Relaxed structures: Pnna GeAsSe(001) on Ia-3 Sc2O3(100)

2 cells of GeAsSe(001) on 1 of Sc2O3(100), with [100] along [001]; the film is strained by −3.4% and −3.4% in the plane and +3.4% along its normal. The learned potential PET-MAD placed the film on the substrate, for up to three pairs of terminations. DFT then relaxed up to 6 Å on each side of the interface, with the rest of the substrate held and the rest of the film rigid, and the same atoms of each slab alone.

The strained slab of Pnna GeAsSe(001) alone (32 As, 32 Ge and 32 Se atoms), relaxed in r2SCAN+rVV10:
96
Lattice="9.8413 0 0 0 9.8413 0 0 0 35.84" pbc="T T F"
Se 1.914 1.285 7.015
Se 6.835 1.285 7.015
Se 3.748 4.36 7.013
Se 8.669 4.36 7.013
As 1.252 6.892 7.259
As 6.173 6.891 7.259
As 4.409 8.593 7.26
As 9.329 8.593 7.26
Ge 2.832 2.823 8.516
Ge 7.752 2.823 8.516
Ge 0.555 0.358 8.711
Ge 5.476 0.359 8.71
Ge 0.185 5.286 8.71
Ge 5.105 5.286 8.71
Ge 2.831 7.742 8.908
Ge 7.751 7.742 8.908
As 4.41 1.968 10.164
As 9.331 1.968 10.163
As 1.251 3.677 10.163
As 6.172 3.677 10.163
Se 3.744 6.202 10.41
Se 8.664 6.202 10.41
Se 1.917 9.282 10.41
Se 6.838 9.282 10.41
Se 1.274 6.226 13.161
Se 6.194 6.226 13.161
Se 4.382 9.255 13.165
Se 9.303 9.255 13.165
As 1.949 1.948 13.388
As 6.87 1.948 13.388
As 3.7 3.688 13.383
As 8.62 3.688 13.383
Ge 0.37 7.741 14.698
Ge 5.29 7.741 14.698
Ge 3.037 0.361 14.86
Ge 7.957 0.361 14.86
Ge 2.625 5.288 14.855
Ge 7.546 5.288 14.855
Ge 0.368 2.832 15.021
Ge 5.289 2.832 15.021
As 3.697 6.871 16.341
As 8.618 6.871 16.341
As 1.96 8.618 16.335
As 6.88 8.618 16.335
Se 4.42 1.291 16.546
Se 9.341 1.291 16.546
Se 1.242 4.371 16.548
Se 6.162 4.371 16.548
Se 1.957 1.289 19.288
Se 6.878 1.289 19.288
Se 3.703 4.367 19.29
Se 8.623 4.367 19.29
As 1.237 6.873 19.494
As 6.158 6.873 19.494
As 4.419 8.623 19.498
As 9.34 8.623 19.498
Ge 2.838 2.822 20.816
Ge 7.759 2.822 20.816
Ge 0.579 0.359 20.979
Ge 5.499 0.359 20.979
Ge 0.17 5.287 20.979
Ge 5.091 5.287 20.979
Ge 2.829 7.747 21.134
Ge 7.75 7.747 21.134
As 1.244 3.684 22.445
As 6.164 3.684 22.445
As 4.416 1.946 22.456
As 9.337 1.946 22.456
Se 3.741 6.233 22.668
Se 8.661 6.233 22.668
Se 1.924 9.255 22.675
Se 6.845 9.255 22.675
Se 1.258 6.205 25.426
Se 6.179 6.205 25.426
Se 4.397 9.28 25.437
Se 9.318 9.28 25.437
As 1.944 1.943 25.679
As 6.864 1.943 25.679
As 3.697 3.68 25.671
As 8.618 3.68 25.671
Ge 0.368 7.738 26.945
Ge 5.289 7.738 26.945
Ge 3.032 0.353 27.137
Ge 7.953 0.353 27.137
Ge 2.621 5.286 27.124
Ge 7.542 5.286 27.124
Ge 0.36 2.821 27.311
Ge 5.281 2.821 27.311
As 3.708 6.876 28.591
As 8.629 6.876 28.591
As 1.951 8.595 28.594
As 6.871 8.595 28.594
Se 4.382 1.297 28.834
Se 9.302 1.297 28.834
Se 1.273 4.347 28.826
Se 6.194 4.347 28.826

The interface (32 As, 32 Ge, 96 O, 64 Sc and 32 Se atoms), relaxed in r2SCAN+rVV10:
256
Lattice="9.8413 0 0 0 9.8413 0 0 0 60.48" pbc="T T F"
O 6.272 3.726 7.918
O 8.486 6.121 7.916
Sc 7.379 4.925 9.034
Sc 5.436 2.523 9.076
Sc 9.33 7.316 9.08
Sc 2.461 0.001 9.486
O 3.631 1.706 9.765
O 1.294 8.139 9.763
O 6.395 1.089 10.066
O 8.736 3.509 10.072
O 6.023 6.335 10.071
O 8.369 8.752 10.067
O 1.22 0.989 10.572
O 6.046 3.674 10.588
O 8.712 6.167 10.588
O 3.703 8.853 10.573
Sc 7.507 2.391 11.239
Sc 7.256 7.45 11.24
Sc 5.036 0.363 11.344
Sc 9.727 9.479 11.346
Sc 2.496 2.328 11.438
Sc 2.428 7.515 11.44
Sc 9.573 4.614 11.459
Sc 5.191 5.227 11.46
O 8.817 1.152 12.323
O 3.816 3.744 12.265
O 1.106 6.099 12.264
O 5.946 8.691 12.323
O 3.425 1.072 12.645
O 1.144 3.413 12.574
O 3.778 6.429 12.575
O 1.496 8.77 12.646
O 8.262 3.804 12.726
O 6.502 6.04 12.725
O 6.117 1.499 12.774
O 8.647 8.345 12.773
Sc 2.46 4.919 13.391
Sc 7.38 0 13.477
Sc 9.483 2.446 13.808
Sc 4.604 2.463 13.802
Sc 0.318 7.379 13.802
Sc 5.28 7.397 13.807
Sc 2.46 0 14.177
Sc 7.38 4.921 14.209
O 1.17 1.522 14.867
O 6.091 3.399 14.867
O 8.671 6.442 14.867
O 3.75 8.32 14.867
O 8.32 1.066 14.972
O 3.399 3.855 14.972
O 1.522 5.987 14.972
O 6.442 8.775 14.972
O 3.855 1.17 15.323
O 8.775 3.75 15.323
O 5.987 6.091 15.323
O 1.066 8.671 15.323
Sc 0 0.351 16.262
Sc 2.46 2.46 16.262
Sc 7.381 2.46 16.262
Sc 4.921 4.57 16.262
Sc 0 5.272 16.262
Sc 2.46 7.381 16.262
Sc 7.381 7.381 16.262
Sc 4.921 9.49 16.262
O 5.987 1.17 17.201
O 1.066 3.75 17.201
O 3.855 6.091 17.201
O 8.775 8.671 17.201
O 1.522 1.066 17.552
O 6.442 3.855 17.552
O 8.32 5.987 17.552
O 3.399 8.775 17.552
O 8.671 1.522 17.656
O 3.75 3.399 17.656
O 1.17 6.442 17.656
O 6.091 8.32 17.656
Sc 7.381 0 18.371
Sc 2.46 4.921 18.371
Sc 0.351 2.46 18.722
Sc 5.272 2.46 18.722
Sc 4.57 7.381 18.722
Sc 9.49 7.381 18.722
Sc 2.46 0 19.073
Sc 7.381 4.921 19.073
O 3.75 1.522 19.788
O 8.671 3.399 19.788
O 6.091 6.442 19.788
O 1.17 8.32 19.788
O 6.442 1.066 19.892
O 1.522 3.855 19.892
O 3.399 5.987 19.892
O 8.32 8.775 19.892
O 1.066 1.17 20.244
O 5.987 3.75 20.244
O 8.775 6.091 20.244
O 3.855 8.671 20.244
Sc 4.921 0.351 21.182
Sc 2.46 2.46 21.182
Sc 7.381 2.46 21.182
Sc 0 4.57 21.182
Sc 4.921 5.272 21.182
Sc 2.46 7.381 21.182
Sc 7.381 7.381 21.182
Sc 0 9.49 21.182
O 8.775 1.17 22.121
O 3.855 3.75 22.121
O 1.066 6.091 22.121
O 5.987 8.671 22.121
O 3.399 1.066 22.472
O 8.32 3.855 22.472
O 6.442 5.987 22.472
O 1.522 8.775 22.472
O 6.091 1.522 22.577
O 1.17 3.399 22.577
O 3.75 6.442 22.577
O 8.671 8.32 22.577
Sc 2.461 4.921 23.224
Sc 7.38 9.839 23.271
Sc 4.565 2.438 23.644
Sc 0.357 7.407 23.641
Sc 9.517 2.456 23.65
Sc 5.242 7.387 23.653
Sc 2.464 -0.001 23.986
Sc 7.374 4.92 24.052
O 1.188 1.498 24.683
O 3.348 3.822 24.712
O 1.583 6.03 24.706
O 3.732 8.335 24.703
O 8.34 1.053 24.799
O 6.416 8.787 24.806
O 6.062 3.409 24.872
O 8.681 6.441 24.857
O 3.904 1.143 25.135
O 1.024 8.695 25.137
O 8.721 3.734 25.169
O 6.019 6.108 25.175
Sc 0.219 5.232 25.927
Sc 7.406 2.284 26.035
Sc 4.687 4.621 25.961
Sc 7.332 7.55 26.047
Sc 0.073 0.357 26.15
Sc 2.564 2.381 26.167
Sc 2.371 7.471 26.18
Sc 4.845 9.477 26.181
O 1.1 3.675 26.829
O 3.832 6.18 26.919
O 8.587 8.853 26.946
O 6.153 0.998 26.964
O 3.809 3.506 27.321
O 1.077 6.359 27.288
O 1.489 1.113 27.393
O 3.434 8.725 27.426
O 8.632 1.677 27.603
O 6.111 8.174 27.628
Sc 2.419 4.944 28.05
Sc 7.383 9.837 28.13
Sc 0.518 2.467 28.42
Sc 4.372 7.379 28.52
O 1.407 3.921 29.417
O 3.298 6.029 29.516
Se 8.271 8.935 30.823
Se 5.16 2.171 30.852
Se 3.134 9.077 30.855
As 2.677 4.665 31.021
As 7.641 4.693 31.106
As 5.824 6.329 31.131
Se 0.158 2.218 31.178
As 0.915 6.349 31.221
Ge 4.154 0.697 32.389
Ge 9.143 0.549 32.511
Ge 6.807 7.998 32.515
Ge 6.559 3.075 32.554
Ge 2.007 7.942 32.65
Ge 4.17 5.5 32.833
Ge 9.17 5.515 32.85
Ge 1.667 3.24 32.864
As 5.741 9.588 33.982
As 2.612 1.409 34.144
As 7.517 1.435 34.055
As 0.885 9.502 34.114
Se 8.2 7.157 34.216
Se 5.315 4.053 34.297
Se 3.504 7.215 34.322
Se 0.037 3.967 34.456
Se 2.65 4.014 37.071
Se 7.571 4.014 37.071
Se 0.838 7.043 37.075
Se 5.759 7.043 37.075
As 0.156 1.476 37.293
As 5.077 1.476 37.293
As 3.326 9.578 37.299
As 8.247 9.578 37.299
Ge 1.747 5.529 38.608
Ge 6.667 5.529 38.608
Ge 4.002 3.076 38.765
Ge 8.922 3.076 38.765
Ge 4.414 7.991 38.77
Ge 9.334 7.991 38.77
Ge 1.745 0.62 38.931
Ge 6.666 0.62 38.931
As 3.337 6.407 40.245
As 8.257 6.407 40.245
As 0.154 4.659 40.251
As 5.074 4.659 40.251
Se 2.618 2.159 40.459
Se 7.539 2.159 40.459
Se 0.877 8.92 40.456
Se 5.797 8.92 40.456
Se 0.159 2.155 43.2
Se 5.08 2.155 43.2
Se 3.334 8.918 43.199
Se 8.255 8.918 43.199
As 2.614 4.661 43.404
As 7.535 4.661 43.404
As 0.875 6.411 43.408
As 5.796 6.411 43.408
Ge 4.215 0.61 44.726
Ge 9.136 0.61 44.726
Ge 1.547 3.075 44.889
Ge 6.468 3.075 44.889
Ge 1.956 7.989 44.89
Ge 6.876 7.989 44.89
Ge 4.206 5.535 45.045
Ge 9.126 5.535 45.045
As 2.621 1.472 46.355
As 7.541 1.472 46.355
As 0.873 9.575 46.366
As 5.793 9.575 46.366
Se 0.197 4.021 46.579
Se 5.117 4.021 46.579
Se 3.301 7.043 46.586
Se 8.222 7.043 46.586
Se 2.635 3.993 49.336
Se 7.556 3.993 49.336
Se 0.853 7.068 49.347
Se 5.774 7.068 49.347
As 0.154 1.468 49.581
As 5.074 1.468 49.581
As 3.321 9.573 49.59
As 8.241 9.573 49.59
Ge 1.745 5.526 50.856
Ge 6.666 5.526 50.856
Ge 3.998 3.074 51.035
Ge 8.918 3.074 51.035
Ge 4.409 7.982 51.048
Ge 9.33 7.982 51.048
Ge 1.737 0.61 51.222
Ge 6.658 0.61 51.222
As 0.164 4.664 52.501
As 5.085 4.664 52.501
As 3.328 6.383 52.504
As 8.248 6.383 52.504
Se 2.65 2.135 52.736
Se 7.571 2.135 52.736
Se 0.838 8.927 52.745
Se 5.758 8.927 52.745
